Relaxed crystal structures

Pr2OSe2 (P21/c), relaxed in r2SCAN:
{"group": "P2_1/c", "cell": {"a": 8.93, "b": 7.397, "c": 7.4, "beta": 99.72}, "sites": [["Pr", "4e", 0.0753, 0.1466, 0.3259], ["Pr", "4e", 0.3573, 0.5526, 0.2465], ["O", "4e", 0.1142, 0.0852, 0.6495], ["Se", "4e", 0.1792, 0.6307, 0.5684], ["Se", "4e", 0.4223, 0.2222, 0.471]]}

LaSbOSe2 (P21/m), relaxed in r2SCAN:
{"group": "P2_1/m", "cell": {"a": 4.175, "b": 4.079, "c": 14.704, "beta": 88.34}, "sites": [["La", "2e", 0.2421, 0.25, 0.083], ["Sb", "2e", 0.2936, 0.25, 0.6389], ["Se", "2e", 0.292, 0.25, 0.388], ["Se", "2e", 0.2693, 0.25, 0.8117], ["O", "2e", 0.7503, 0.25, 0.0006]]}

LaSbOSe2 (P21/m), relaxed in HSE06:
{"group": "P2_1/m", "cell": {"a": 4.163, "b": 4.064, "c": 14.762, "beta": 88.31}, "sites": [["La", "2e", 0.2418, 0.25, 0.0822], ["Sb", "2e", 0.2921, 0.25, 0.6401], ["Se", "2e", 0.2982, 0.25, 0.3872], ["Se", "2e", 0.2701, 0.25, 0.8118], ["O", "2e", 0.7502, 0.25, 0.0006]]}

LaAsOSe2 (P21/m), relaxed in r2SCAN:
{"group": "P2_1/m", "cell": {"a": 4.167, "b": 3.935, "c": 14.439, "beta": 93.77}, "sites": [["La", "2e", 0.2309, 0.25, 0.413], ["As", "2e", 0.3474, 0.25, 0.8592], ["O", "2e", 0.75, 0.25, 0.4979], ["Se", "2e", 0.2803, 0.25, 0.1097], ["Se", "2e", 0.2945, 0.25, 0.6952]]}

AcAsOSe2 (P21/m), relaxed in r2SCAN:
{"group": "P2_1/m", "cell": {"a": 4.303, "b": 4.018, "c": 14.547, "beta": 93.45}, "sites": [["Ac", "2e", 0.2323, 0.25, 0.4089], ["As", "2e", 0.3543, 0.25, 0.8623], ["O", "2e", 0.7499, 0.25, 0.4967], ["Se", "2e", 0.2887, 0.25, 0.1097], ["Se", "2e", 0.291, 0.25, 0.7002]]}

LaSbOSe2 (P21/c), relaxed in r2SCAN:
{"group": "P2_1/c", "cell": {"a": 14.703, "b": 5.884, "c": 5.889, "beta": 88.95}, "sites": [["La", "4e", 0.082, -0.0007, 0.2467], ["Sb", "4e", 0.6408, 0.0203, 0.2748], ["Se", "4e", 0.6141, 0.0376, 0.7182], ["Se", "4e", 0.8135, 0.0039, 0.2585], ["O", "4e", 0.0008, 0.2497, 0.0001]]}

LaSbOSe2 (Pmn21), relaxed in r2SCAN:
{"group": "Pmn2_1", "cell": {"a": 4.076, "b": 14.726, "c": 4.17}, "sites": [["La", "2a", 0, 0.0829, 0.25], ["O", "2a", 0, 0.0006, 0.7505], ["Sb", "2a", 0, 0.6394, 0.255], ["Se", "2a", 0, 0.3879, 0.1689], ["Se", "2a", 0, 0.8119, 0.2508]]}

LaSbOSe2 (P2/c), relaxed in r2SCAN:
{"group": "P2/c", "cell": {"a": 14.657, "b": 5.888, "c": 5.893, "beta": 88.94}, "sites": [["La", "4g", 0.0821, 0.7505, 0.9967], ["Sb", "4g", 0.6401, 0.772, 0.0281], ["Se", "4g", 0.6151, 0.7858, 0.472], ["Se", "4g", 0.8133, 0.7539, 0.0088], ["O", "2e", 0, 0.0004, 0.25], ["O", "2e", 0, 0.4997, 0.25]]}

LaSbOSe2 (P-42m), relaxed in r2SCAN:
{"group": "P-42m", "cell": {"a": 5.861, "c": 14.549}, "sites": [["La", "4n", 0.2496, 0.2496, 0.0833], ["Sb", "4n", 0.2262, 0.2262, 0.6368], ["Se", "4n", 0.2313, 0.2313, 0.3848], ["Se", "4n", 0.2463, 0.2463, 0.8108], ["O", "1a", 0, 0, 0], ["O", "1d", 0.5, 0.5, 0], ["O", "2e", 0.5, 0, 0]]}

YSbOSe2 (C2/m), relaxed in r2SCAN:
{"group": "C2/m", "cell": {"a": 5.629, "b": 5.602, "c": 14.593, "beta": 91.42}, "sites": [["Y", "4i", 0.2455, 0, 0.9253], ["Sb", "4i", 0.2722, 0, 0.3564], ["O", "4g", 0, 0.2498, 0], ["Se", "4i", 0.262, 0, 0.1815], ["Se", "4i", 0.2638, 0, 0.6118]]}

YAsOSe2 (P2/c), relaxed in r2SCAN:
{"group": "P2/c", "cell": {"a": 14.318, "b": 5.544, "c": 5.557, "beta": 87.55}, "sites": [["Y", "4g", 0.0776, 0.751, 0.9922], ["As", "4g", 0.6481, 0.7785, 0.0497], ["Se", "4g", 0.6161, 0.7944, 0.4802], ["Se", "4g", 0.8143, 0.7569, 0.0203], ["O", "2e", 0, 0.0006, 0.25], ["O", "2e", 0, 0.4996, 0.25]]}

YAsOSe2 (C2/c), relaxed in r2SCAN:
{"group": "C2/c", "cell": {"a": 28.896, "b": 5.548, "c": 5.557, "beta": 98.12}, "sites": [["Y", "8f", 0.0388, 0.2491, 0.029], ["As", "8f", 0.1761, 0.2279, 0.6243], ["O", "4e", 0, 0.5003, 0.25], ["O", "4e", 0, 0.9995, 0.25], ["Se", "8f", 0.0929, 0.2432, 0.5684], ["Se", "8f", 0.1938, 0.1957, 0.2129]]}

YAsOSe2 (P21/m), relaxed in r2SCAN:
{"group": "P2_1/m", "cell": {"a": 3.952, "b": 3.808, "c": 14.299, "beta": 93.69}, "sites": [["Y", "2e", 0.2322, 0.25, 0.421], ["As", "2e", 0.3332, 0.25, 0.8543], ["O", "2e", 0.75, 0.25, 0.4984], ["Se", "2e", 0.2699, 0.25, 0.1109], ["Se", "2e", 0.2933, 0.25, 0.6878]]}
